Relaxed structures from a DFT study of Ge (Fd-3m); in uniaxial strain normal to (111)

They can include metastable forms, forms that only their symmetry keeps from distorting, and reference structures, such as a clean host or a free molecule. Many lattices were held, and may come from another functional.

The crystal (Ge), relaxed in r2SCAN with its uniaxial tensile strain held at 1.2% and no other strain:
{"group": "R-3m", "cell": {"a": 4.017, "c": 9.958}, "sites": [["Ge", "6c", 0, 0, 0.1246]]}

The crystal (Ge), relaxed in r2SCAN with its uniaxial tensile strain held at 3% and no other strain:
{"group": "R-3m", "cell": {"a": 4.017, "c": 10.135}, "sites": [["Ge", "6c", 0, 0, 0.124]]}

The crystal (Ge), relaxed in r2SCAN with its uniaxial tensile strain held at 6% and no other strain:
{"group": "R-3m", "cell": {"a": 4.017, "c": 10.43}, "sites": [["Ge", "6c", 0, 0, 0.1233]]}

The crystal (Ge), relaxed in r2SCAN with its uniaxial tensile strain held at 9% and no other strain:
{"group": "R-3m", "cell": {"a": 4.017, "c": 10.725}, "sites": [["Ge", "6c", 0, 0, 0.1229]]}

The crystal (Ge), relaxed in r2SCAN with its uniaxial tensile strain held at 12% and no other strain:
{"group": "R-3m", "cell": {"a": 4.017, "c": 11.02}, "sites": [["Ge", "6c", 0, 0, 0.1229]]}

The crystal (Ge), relaxed in r2SCAN with its uniaxial tensile strain held at 15% and no other strain:
{"group": "R-3m", "cell": {"a": 4.017, "c": 11.316}, "sites": [["Ge", "6c", 0, 0, 0.1233]]}

The crystal (Ge), relaxed in r2SCAN with its uniaxial tensile strain held at 21% and no other strain:
{"group": "R-3m", "cell": {"a": 4.017, "c": 11.906}, "sites": [["Ge", "6c", 0, 0, 0.1267]]}

The crystal (Ge), relaxed in r2SCAN with its uniaxial tensile strain held at 19.5% and no other strain:
{"group": "R-3m", "cell": {"a": 4.017, "c": 11.758}, "sites": [["Ge", "6c", 0, 0, 0.1248]]}

The crystal (Ge), relaxed in r2SCAN with its uniaxial tensile strain held at 18% and no other strain:
{"group": "R-3m", "cell": {"a": 4.017, "c": 11.611}, "sites": [["Ge", "6c", 0, 0, 0.1242]]}

The crystal (Ge), relaxed in PBEsol with its uniaxial tensile strain held at 1.2% and no other strain:
{"group": "R-3m", "cell": {"a": 4.013, "c": 9.948}, "sites": [["Ge", "6c", 0, 0, 0.1245]]}

The crystal (Ge), relaxed in PBEsol with its uniaxial tensile strain held at 3% and no other strain:
{"group": "R-3m", "cell": {"a": 4.013, "c": 10.125}, "sites": [["Ge", "6c", 0, 0, 0.1238]]}

The crystal (Ge), relaxed in PBEsol with its uniaxial tensile strain held at 6% and no other strain:
{"group": "R-3m", "cell": {"a": 4.013, "c": 10.419}, "sites": [["Ge", "6c", 0, 0, 0.123]]}

The crystal (Ge), relaxed in PBEsol with its uniaxial tensile strain held at 9% and no other strain:
{"group": "R-3m", "cell": {"a": 4.013, "c": 10.714}, "sites": [["Ge", "6c", 0, 0, 0.1226]]}

The crystal (Ge), relaxed in PBEsol with its uniaxial tensile strain held at 12% and no other strain:
{"group": "R-3m", "cell": {"a": 4.013, "c": 11.009}, "sites": [["Ge", "6c", 0, 0, 0.122]]}

The crystal (Ge), relaxed in PBEsol with its uniaxial tensile strain held at 15% and no other strain:
{"group": "R-3m", "cell": {"a": 4.013, "c": 11.304}, "sites": [["Ge", "6c", 0, 0, 0.1223]]}

The crystal (Ge), relaxed in PBEsol with its uniaxial tensile strain held at 21% and no other strain:
{"group": "R-3m", "cell": {"a": 4.013, "c": 11.894}, "sites": [["Ge", "6c", 0, 0, 0.1245]]}

The crystal (Ge), relaxed in PBEsol with its uniaxial tensile strain held at 18% and no other strain:
{"group": "R-3m", "cell": {"a": 4.013, "c": 11.599}, "sites": [["Ge", "6c", 0, 0, 0.1233]]}

The crystal (Ge), relaxed in RPBE with its uniaxial tensile strain held at 1.2% and no other strain:
{"group": "R-3m", "cell": {"a": 4.114, "c": 10.198}, "sites": [["Ge", "6c", 0, 0, 0.1245]]}

The crystal (Ge), relaxed in RPBE with its uniaxial tensile strain held at 3% and no other strain:
{"group": "R-3m", "cell": {"a": 4.114, "c": 10.379}, "sites": [["Ge", "6c", 0, 0, 0.376]]}

The crystal (Ge), relaxed in RPBE with its uniaxial tensile strain held at 6% and no other strain:
{"group": "R-3m", "cell": {"a": 4.114, "c": 10.682}, "sites": [["Ge", "6c", 0, 0, 0.3767]]}

The crystal (Ge), relaxed in RPBE with its uniaxial tensile strain held at 9% and no other strain:
{"group": "R-3m", "cell": {"a": 4.114, "c": 10.984}, "sites": [["Ge", "6c", 0, 0, 0.3771]]}

The crystal (Ge), relaxed in RPBE with its uniaxial tensile strain held at 12% and no other strain:
{"group": "R-3m", "cell": {"a": 4.114, "c": 11.286}, "sites": [["Ge", "6c", 0, 0, 0.3772]]}

The crystal (Ge), relaxed in RPBE with its uniaxial tensile strain held at 15% and no other strain:
{"group": "R-3m", "cell": {"a": 4.114, "c": 11.589}, "sites": [["Ge", "6c", 0, 0, 0.3768]]}

The crystal (Ge), relaxed in RPBE with its uniaxial tensile strain held at 18% and no other strain:
{"group": "R-3m", "cell": {"a": 4.114, "c": 11.891}, "sites": [["Ge", "6c", 0, 0, 0.1248]]}

The crystal (Ge), relaxed in RPBE with its uniaxial tensile strain held at 21% and no other strain:
{"group": "R-3m", "cell": {"a": 4.114, "c": 12.193}, "sites": [["Ge", "6c", 0, 0, 0.1276]]}

The crystal (Ge), relaxed in RPBE with its uniaxial tensile strain held at 19.5% and no other strain:
{"group": "R-3m", "cell": {"a": 4.114, "c": 12.042}, "sites": [["Ge", "6c", 0, 0, 0.1262]]}

The crystal (Ge), relaxed in RPBE with its uniaxial tensile strain held at 18.75% and no other strain:
{"group": "R-3m", "cell": {"a": 4.114, "c": 11.967}, "sites": [["Ge", "6c", 0, 0, 0.1253]]}

The crystal (Ge), relaxed in RPBE with its uniaxial tensile strain held at 16.54% and no other strain:
{"group": "R-3m", "cell": {"a": 4.114, "c": 11.744}, "sites": [["Ge", "6c", 0, 0, 0.376]]}
